Relaxed surfaces of CdO2Rb2 (I4/mmm)

Miller indices refer to the conventional cell with roughly a = 4.1 Å, c = 14.3 Å. A slab's termination, or an adsorbate's site, needn't be the most stable one. Unless it was free, the lattice is the bulk crystal's, which may come from another functional.

A (110) slab (5 Cd, 10 O and 10 Rb atoms), relaxed in r2SCAN:
25
Lattice="5.8047 0 0 -2.9024 7.2193 0 0 0 27.5095" pbc="T T F"
Cd 0 0 7.998
O 0 1.958 8.032
Rb 2.902 2.504 7.954
Rb 0 4.715 7.954
O 2.902 5.261 8.032
Cd 2.902 0 10.81
O 2.902 1.957 10.819
O 0 5.262 10.819
Rb 0 2.454 10.871
Rb 2.902 4.765 10.871
Cd 0 0 13.755
O 0 1.955 13.755
Rb 2.902 2.449 13.755
Rb 0 4.771 13.755
O 2.902 5.264 13.755
Rb 0 2.454 16.639
Rb 2.902 4.765 16.639
Cd 2.902 0 16.699
O 2.902 1.957 16.691
O 0 5.262 16.691
Cd 0 0 19.512
O 0 1.958 19.477
O 2.902 5.261 19.477
Rb 2.902 2.504 19.556
Rb 0 4.715 19.556

A (211) slab (6 Cd, 12 O and 12 Rb atoms), relaxed in r2SCAN:
30
Lattice="7.7809 0 0 -3.2479 8.5842 0 0 0 26.2054" pbc="T T F"
Rb 1.376 3.707 7.933
O 3.775 4.714 8.571
Cd 5.662 5.198 8.627
O -0.247 5.771 8.807
Rb 2.254 6.864 9.297
Rb -0.811 8.482 9.787
Cd 6.776 1.602 10.307
O 0.849 2.249 10.284
O 4.97 0.869 10.392
Rb 3.425 3.252 10.979
Rb 0.154 4.943 11.575
O 2.726 5.98 12.064
Cd 4.566 6.641 12.173
O -1.382 7.324 12.308
Rb 1.187 8.294 12.922
Rb 1.181 1.434 13.283
O 3.75 2.404 13.897
Cd 5.582 3.086 14.032
O -0.359 3.747 14.141
Rb 2.214 4.784 14.631
Rb -1.058 6.475 15.227
O 0.646 0.274 15.813
O 1.518 7.479 15.921
Cd 3.372 8.126 15.898
Rb 3.179 1.245 16.418
Rb 0.114 2.864 16.908
O 2.615 3.957 17.398
Cd 4.486 4.53 17.578
O -1.408 5.014 17.634
Rb 0.992 6.02 18.273

A (001) slab (2 Cd, 4 O and 4 Rb atoms), relaxed in r2SCAN:
10
Lattice="4.1046 0 0 0 4.1046 0 0 0 28.0386" pbc="T T F"
Rb 0 0 7.939
O 2.052 2.052 8.453
Cd 2.052 2.052 10.41
O 2.052 2.052 12.367
Rb 0 0 12.867
Rb 2.052 2.052 15.171
O 0 0 15.672
Cd 0 0 17.628
O 0 0 19.585
Rb 2.052 2.052 20.1

A (101) slab (4 Cd, 8 O and 8 Rb atoms), relaxed in r2SCAN:
20
Lattice="4.1046 0 0 -2.0523 7.5053 0 0 0 30.3474" pbc="T T F"
Rb 2.052 2.192 8.058
O 2.052 4.601 9.137
Cd 2.052 6.539 9.232
O 0 0.995 9.46
Rb 0 3.599 10.714
Rb 2.052 0.768 11.821
O 2.052 3.368 12.879
Cd 2.052 5.294 13.217
O 2.052 7.223 13.551
Rb 0 2.323 14.589
Rb 0 7.076 15.759
O 2.052 2.176 16.796
Cd 2.052 4.104 17.13
O 2.052 6.03 17.468
Rb 0 1.126 18.526
Rb 0 5.8 19.634
O 2.052 0.899 20.888
Cd 2.052 2.86 21.116
O 2.052 4.798 21.21
Rb 2.052 7.207 22.289
